Relaxed structures from a DFT study of C at the asymmetric 52.2° grain boundary (3 -4 0)/(2 -11 10) (Σ75) in CsCl-type RuAl

They can include metastable forms and reference structures, such as a clean host or a free molecule. Learned potentials proposed many of the starting structures, and made any amorphous part.

The boundary with its guests taken out again (155 Al and 155 Ru atoms), relaxed in r2SCAN:
310
Lattice="8.9491 0 0.0068 -2.983 14.9152 0.0092 1.9983 -1.0109 31.5343" pbc="T T T"
Ru 1.488 7.462 0.006
Al -0.002 5.368 0.27
Al 2.976 5.366 0.259
Al 5.971 5.362 0.255
Ru 1.483 3.281 0.611
Ru 4.467 3.287 0.614
Ru 7.463 3.284 0.615
Al -0.014 1.193 0.908
Al 2.976 1.201 0.92
Al 5.971 1.202 0.919
Ru -1.493 14.019 1.182
Ru 1.49 14.021 1.17
Ru 4.466 14.018 1.181
Al -0.005 11.924 1.446
Al 2.995 11.929 1.478
Al 5.96 11.934 1.485
Ru -1.496 9.844 1.825
Ru 1.499 9.847 1.822
Ru 4.49 9.848 1.825
Al -0.002 7.756 2.092
Al 3.013 7.754 2.082
Al 5.968 7.753 2.091
Ru 4.488 5.645 2.34
Ru 1.5 5.663 2.346
Ru 7.452 5.655 2.351
Al -0.007 3.583 2.729
Al 2.961 3.574 2.713
Al 5.974 3.572 2.719
Ru 1.456 1.493 3
Ru 4.47 1.503 3.004
Ru 7.444 1.492 3.03
Al 0.001 14.33 3.254
Al 2.962 14.319 3.265
Al 5.935 14.31 3.257
Ru -1.473 12.224 3.546
Ru 1.466 12.219 3.527
Ru 4.472 12.229 3.585
Al -0.004 10.144 3.935
Al 3.023 10.158 3.935
Al 5.979 10.159 3.961
Ru 1.536 8.075 4.146
Ru 4.507 8.064 4.198
Ru 7.463 8.062 4.177
Al 0.001 5.961 4.366
Al 3.039 5.955 4.375
Al 5.973 5.951 4.413
Ru 1.478 3.896 4.842
Ru 4.453 3.867 4.8
Ru 7.448 3.878 4.847
Al 2.934 1.818 5.06
Al 5.936 1.821 5.141
Al -0.041 1.825 5.151
Ru -1.534 14.638 5.305
Ru 4.427 14.614 5.383
Ru 1.453 14.656 5.361
Al 2.849 12.546 5.543
Al 0.006 12.525 5.619
Al 6.072 12.525 5.578
Ru 1.53 10.453 6.018
Ru -1.462 10.452 6.093
Ru 4.512 10.512 6.139
Al 0.074 8.378 6.179
Al 3.055 8.396 6.275
Al 6.011 8.382 6.305
Ru 1.546 6.251 6.389
Ru 4.527 6.229 6.51
Ru 7.529 6.233 6.47
Al 5.889 4.148 6.895
Al 0.01 4.145 6.99
Al 2.956 4.206 6.953
Al 2.866 0.036 7.252
Al 8.887 0.033 7.302
Ru 1.448 2.115 7.314
Ru 4.303 2.159 7.298
Al 5.879 0.129 7.378
Ru 7.384 2.184 7.43
Ru 4.417 12.747 7.511
Ru -1.48 12.886 7.785
Ru 1.474 12.867 7.814
Al 0.107 10.766 8.109
Al 2.974 10.724 8.214
Al 0.184 6.574 8.322
Al 3.032 6.584 8.348
Al 6.085 10.686 8.349
Al 6.09 6.54 8.364
Ru 7.682 8.606 8.393
Ru 1.564 8.656 8.384
Ru 4.592 8.621 8.518
Ru 1.156 0.352 9.479
Ru 4.24 4.667 9.541
Ru 5.671 13.176 9.504
Ru 3.217 13.788 9.508
Ru 5.193 1.608 9.567
Al 2.708 2.547 9.588
Ru 0.151 3.134 9.6
Al 0.641 14.485 9.608
Al 7.635 1.021 9.704
Al 6.638 3.697 9.805
Ru 7.773 5.973 10.219
Al 1.52 5.223 10.262
Ru 2.861 7.434 10.559
Al 0.345 8.075 10.615
Ru 1.937 10.18 10.635
Al 5.285 6.804 10.672
Ru 6.778 8.888 10.652
Al 4.363 9.477 10.905
Al -0.495 10.813 11.06
Ru 6.018 11.483 11.132
Ru 1.139 12.772 11.238
Al 3.575 12.164 11.324
Al -1.321 13.587 11.423
Ru 3.075 0.823 11.623
Ru 5.098 14.343 11.631
Al 5.548 0.095 11.683
Al 0.59 1.569 11.729
Al 4.572 2.895 11.806
Ru 7.043 2.189 11.87
Ru 2.096 3.569 11.955
Al 8.524 4.257 12.085
Ru 6.003 4.946 12.216
Al 3.498 5.642 12.335
Ru 0.974 6.376 12.451
Al 7.41 7.097 12.564
Ru 4.904 7.79 12.816
Al 2.414 8.518 12.793
Ru -0.047 9.15 12.875
Al 6.459 9.828 13.119
Ru 3.985 10.537 13.132
Al 1.497 11.204 13.214
Ru -0.977 11.936 13.294
Al 5.497 12.608 13.483
Ru 3.022 13.323 13.514
Al 0.555 14.013 13.528
Ru 1.038 -0.186 13.653
Al 7.473 0.538 13.857
Ru 5.002 1.227 13.854
Al 2.526 1.899 13.917
Ru 9.005 2.601 14.021
Al 6.512 3.29 14.155
Ru 4.023 3.966 14.181
Al 1.531 4.674 14.3
Ru 7.978 5.376 14.422
Al 5.495 6.035 14.565
Ru 2.986 6.777 14.643
Al 0.492 7.474 14.768
Ru 6.961 8.14 14.915
Al 4.465 8.882 15.085
Ru 1.98 9.547 15.087
Al -0.498 10.239 15.212
Ru 5.972 10.941 15.344
Al 3.484 11.629 15.412
Ru 1 12.325 15.459
Al -1.481 13.028 15.584
Ru 4.985 13.73 15.714
Al 5.486 -0.493 15.767
Ru 3.003 0.199 15.819
Al 9.469 0.901 15.95
Ru 6.988 1.604 16.074
Al 4.504 2.299 16.121
Ru 2.016 2.988 16.189
Al 8.486 3.69 16.321
Ru 6.009 4.382 16.447
Al 3.524 5.046 16.448
Ru 1.027 5.788 16.618
Al 7.497 6.454 16.765
Ru 5.003 7.152 16.89
Al 2.493 7.894 16.969
Ru 0.011 8.553 17.111
Al 6.457 9.254 17.233
Ru 3.966 9.963 17.352
Al 1.476 10.639 17.379
Ru -1.017 11.327 17.512
Al 5.462 12.029 17.616
Ru 2.986 12.702 17.68
Al 0.515 13.391 17.676
Ru 6.95 14.115 17.881
Al 7.434 -0.084 18.005
Ru 4.967 0.605 18.02
Al 2.491 1.32 18.051
Ru 8.965 1.992 18.24
Al 6.491 2.725 18.32
Ru 4.003 3.391 18.401
Al 1.529 4.101 18.415
Ru 8.035 4.779 18.659
Al 5.574 5.41 18.741
Ru 3.084 6.138 18.717
Al 0.579 6.831 18.969
Ru 7.014 7.553 19.083
Al 4.491 8.286 19.199
Ru 1.985 8.983 19.317
Al -0.536 9.672 19.448
Ru 5.892 10.36 19.579
Al 3.416 11.034 19.728
Ru 0.945 11.739 19.664
Al 7.398 12.36 19.804
Ru 2.89 -0.414 19.902
Ru 4.914 13.106 19.91
Al 2.44 13.833 19.85
Al 9.309 0.342 20.11
Al 4.414 1.765 20.21
Ru 6.849 1.157 20.295
Ru 1.97 2.446 20.402
Al 8.483 3.116 20.473
Al 3.625 4.452 20.629
Ru 6.051 3.749 20.898
Ru 1.21 5.041 20.882
Al 7.643 5.853 20.919
Al 2.703 7.125 20.862
Ru 5.127 6.494 20.975
Ru 0.215 7.956 21.315
Al 6.468 8.705 21.272
Al 1.35 10.231 21.728
Al 0.354 12.908 21.829
Al 7.348 -0.556 21.925
Ru 7.837 10.794 21.934
Al 5.281 11.382 21.945
Ru 4.771 0.141 22.026
Ru 2.317 0.753 22.03
Ru 3.748 9.262 21.993
Ru 2.795 12.32 21.966
Ru 6.832 13.577 22.054
Ru 3.396 5.307 23.016
Ru 0.306 5.323 23.141
Ru 6.424 5.273 23.15
Al 1.903 3.242 23.184
Al 4.956 7.345 23.186
Al 1.898 7.388 23.17
Al 7.804 7.354 23.211
Al 5.014 3.205 23.32
Al 7.881 3.162 23.424
Ru 9.468 1.043 23.748
Ru 6.514 1.062 23.719
Ru 3.572 1.182 24.022
Ru 0.605 11.744 24.103
Ru 3.685 11.77 24.235
Ru 6.54 11.813 24.219
Al 2.109 13.8 24.156
Al -0.899 13.896 24.231
Al 5.122 13.892 24.282
Al 7.978 9.784 24.543
Al 5.032 9.723 24.58
Al 2.099 9.781 24.638
Ru 3.462 7.7 25.024
Ru 0.46 7.695 25.063
Ru 6.443 7.678 25.144
Al 1.978 5.547 25.229
Al 4.933 5.533 25.259
Ru 3.476 3.417 25.395
Ru 9.45 3.476 25.441
Al 7.914 5.55 25.354
Ru 6.458 3.476 25.516
Al 7.982 1.404 25.914
Al 1.916 1.403 25.955
Al 5.139 1.382 25.991
Ru 3.561 -0.686 26.151
Ru 6.536 -0.727 26.173
Ru 9.522 -0.709 26.229
Al 2.053 12.107 26.392
Al 8.029 12.104 26.383
Al 5.054 12.111 26.473
Ru 6.51 10.033 26.692
Ru 0.54 10.05 26.686
Ru 3.535 10.062 26.733
Al 2.015 7.978 27.12
Al 4.95 7.973 27.158
Al 7.988 7.967 27.167
Ru 3.482 5.865 27.336
Ru 0.525 5.867 27.356
Ru 6.452 5.854 27.388
Al 2.009 3.77 27.572
Al 4.965 3.771 27.598
Al 7.992 3.785 27.599
Ru 3.516 1.7 27.949
Ru 6.523 1.71 28.006
Ru 9.461 1.705 27.987
Al 2.053 -0.381 28.276
Al 5.026 -0.39 28.269
Al 7.988 -0.402 28.279
Ru 0.544 12.437 28.503
Ru 3.519 12.426 28.529
Ru 6.532 12.436 28.533
Al 7.995 10.346 28.805
Al 2.014 10.357 28.814
Al 5.028 10.355 28.821
Ru 0.536 8.274 29.183
Ru 3.5 8.283 29.193
Ru 6.488 8.265 29.188
Al 2.02 6.176 29.443
Al 7.99 6.172 29.442
Al 4.975 6.175 29.451
Ru 3.498 4.08 29.709
Ru 6.489 4.082 29.711
Ru 9.484 4.085 29.708
Al 2.028 1.994 30.049
Al 4.993 2 30.055
Al 7.993 2.004 30.087
Ru 3.522 -0.09 30.352
Ru 6.498 -0.092 30.364
Ru 9.482 -0.09 30.352
Al 2.017 12.726 30.615
Al 5.013 12.728 30.614
Al 8.002 12.736 30.625
Ru 0.525 10.644 30.919
Ru 3.521 10.642 30.919
Ru 6.505 10.648 30.923
Al 2.017 8.567 31.278
Al 5.012 8.563 31.274
Al 7.99 8.561 31.264
Ru 0.507 6.447 31.534
Ru 6.5 6.467 31.527
